Relaxed crystal structures

LuPt2B (P6222), relaxed in PBEsol:
{"group": "P6_222", "cell": {"a": 5.23, "c": 7.846}, "sites": [["Lu", "3c", 0.5, 0, 0], ["Pt", "6i", 0.1509, 0.3018, 0], ["B", "3d", 0.5, 0, 0.5]]}

LuPaIr2 (Cm), relaxed in r2SCAN:
{"group": "Cm", "cell": {"a": 7.451, "b": 8.465, "c": 5.491, "beta": 109.76}, "sites": [["Lu", "4b", 0, 0.2249, 0], ["Pa", "2a", 0.1562, 0, 0.5696], ["Pa", "2a", 0.6336, 0, 0.5595], ["Ir", "2a", 0.3076, 0, 0.0892], ["Ir", "2a", 0.7306, 0, 0.072], ["Ir", "4b", 0.3677, 0.2588, 0.4569]]}

LuPaRh2 (Amm2), relaxed in r2SCAN:
{"group": "Amm2", "cell": {"a": 4.369, "b": 3.655, "c": 10.084}, "sites": [["Lu", "2a", 0, 0, 0.14], ["Rh", "2a", 0, 0, 0.415], ["Pa", "2b", 0.5, 0, 0.8583], ["Rh", "2b", 0.5, 0, 0.6058]]}

LuPaIr2 (Pmc21), relaxed in r2SCAN:
{"group": "Pmc2_1", "cell": {"a": 4.417, "b": 5.425, "c": 6.808}, "sites": [["Lu", "2a", 0, 0.8967, 0.18], ["Ir", "2a", 0, 0.4145, 0.0476], ["Pa", "2b", 0.5, 0.6157, 0.8187], ["Ir", "2b", 0.5, 0.09, 0.9509]]}

LuPaIr2 (P21/c), relaxed in r2SCAN:
{"group": "P2_1/c", "cell": {"a": 5.65, "b": 10.415, "c": 5.646, "beta": 100.51}, "sites": [["Lu", "4e", 0.8826, 0.139, 0.0919], ["Pa", "4e", 0.3558, 0.135, 0.6456], ["Ir", "4e", 0.8386, 0.412, 0.0862], ["Ir", "4e", 0.3943, 0.3975, 0.6497]]}

LuPaRh2 (P21/c), relaxed in r2SCAN:
{"group": "P2_1/c", "cell": {"a": 5.751, "b": 10.042, "c": 5.749, "beta": 102.04}, "sites": [["Lu", "4e", 0.8756, 0.1377, 0.0882], ["Pa", "4e", 0.351, 0.1355, 0.6379], ["Rh", "4e", 0.8229, 0.4179, 0.0751], ["Rh", "4e", 0.3944, 0.3912, 0.6513]]}

LuPaRh2 (Fm-3m), relaxed in r2SCAN:
{"group": "Fm-3m", "cell": {"a": 6.806}, "sites": [["Lu", "4a", 0, 0, 0], ["Pa", "4b", 0.5, 0.5, 0.5], ["Rh", "8c", 0.25, 0.25, 0.25]]}

LuPaRh2 (P21/c), relaxed in PBEsol:
{"group": "P2_1/c", "cell": {"a": 5.654, "b": 10.087, "c": 5.636, "beta": 101.66}, "sites": [["Lu", "4e", 0.8811, 0.1389, 0.0906], ["Pa", "4e", 0.3534, 0.1345, 0.6457], ["Rh", "4e", 0.8285, 0.4158, 0.0799], ["Rh", "4e", 0.3987, 0.3937, 0.6552]]}

LuPaRh2 (P21/m), relaxed in r2SCAN:
{"group": "P2_1/m", "cell": {"a": 7.552, "b": 3.901, "c": 5.933, "beta": 108.87}, "sites": [["Lu", "2e", 0.0644, 0.25, 0.278], ["Pa", "2e", 0.576, 0.25, 0.2837], ["Rh", "2e", 0.2257, 0.25, 0.8184], ["Rh", "2e", 0.6814, 0.25, 0.7943]]}

LuPaRh2 (Pmn21), relaxed in r2SCAN:
{"group": "Pmn2_1", "cell": {"a": 3.923, "b": 7.326, "c": 5.764}, "sites": [["Lu", "2a", 0, 0.9254, 0.14], ["Pa", "2a", 0, 0.4166, 0.3103], ["Rh", "2a", 0, 0.795, 0.6602], ["Rh", "2a", 0, 0.3279, 0.8176]]}

LuPaIr2 (P21/c), relaxed in PBEsol:
{"group": "P2_1/c", "cell": {"a": 5.605, "b": 10.314, "c": 5.614, "beta": 100.76}, "sites": [["Lu", "4e", 0.885, 0.1394, 0.0929], ["Pa", "4e", 0.3564, 0.1355, 0.649], ["Ir", "4e", 0.8391, 0.4124, 0.087], ["Ir", "4e", 0.398, 0.3982, 0.6539]]}

LuPaIr2 (C2/m), relaxed in PBEsol:
{"group": "C2/m", "cell": {"a": 10.659, "b": 3.681, "c": 8.226, "beta": 90.37}, "sites": [["Lu", "4i", 0.1426, 0, 0.3818], ["Pa", "4i", 0.1351, 0, 0.8685], ["Ir", "4i", 0.3959, 0, 0.886], ["Ir", "4i", 0.4154, 0, 0.3631]]}

LuThPt2 (C2/m), relaxed in r2SCAN:
{"group": "C2/m", "cell": {"a": 10.948, "b": 3.824, "c": 8.681, "beta": 90.41}, "sites": [["Lu", "4i", 0.1429, 0, 0.3828], ["Th", "4i", 0.1344, 0, 0.8641], ["Pt", "4i", 0.4021, 0, 0.874], ["Pt", "4i", 0.4102, 0, 0.3798]]}

LuThPt2 (P21/m), relaxed in r2SCAN:
{"group": "P2_1/m", "cell": {"a": 7.549, "b": 4.371, "c": 5.769, "beta": 107.96}, "sites": [["Lu", "2e", 0.8254, 0.25, 0.2878], ["Th", "2e", 0.3128, 0.25, 0.2653], ["Pt", "2e", 0.9618, 0.25, 0.8139], ["Pt", "2e", 0.4416, 0.25, 0.8072]]}

LuThPt2 (Pmn21), relaxed in r2SCAN:
{"group": "Pmn2_1", "cell": {"a": 4.492, "b": 7.137, "c": 5.632}, "sites": [["Lu", "2a", 0, 0.936, 0.145], ["Th", "2a", 0, 0.4276, 0.353], ["Pt", "2a", 0, 0.8092, 0.6611], ["Pt", "2a", 0, 0.2837, 0.8357]]}
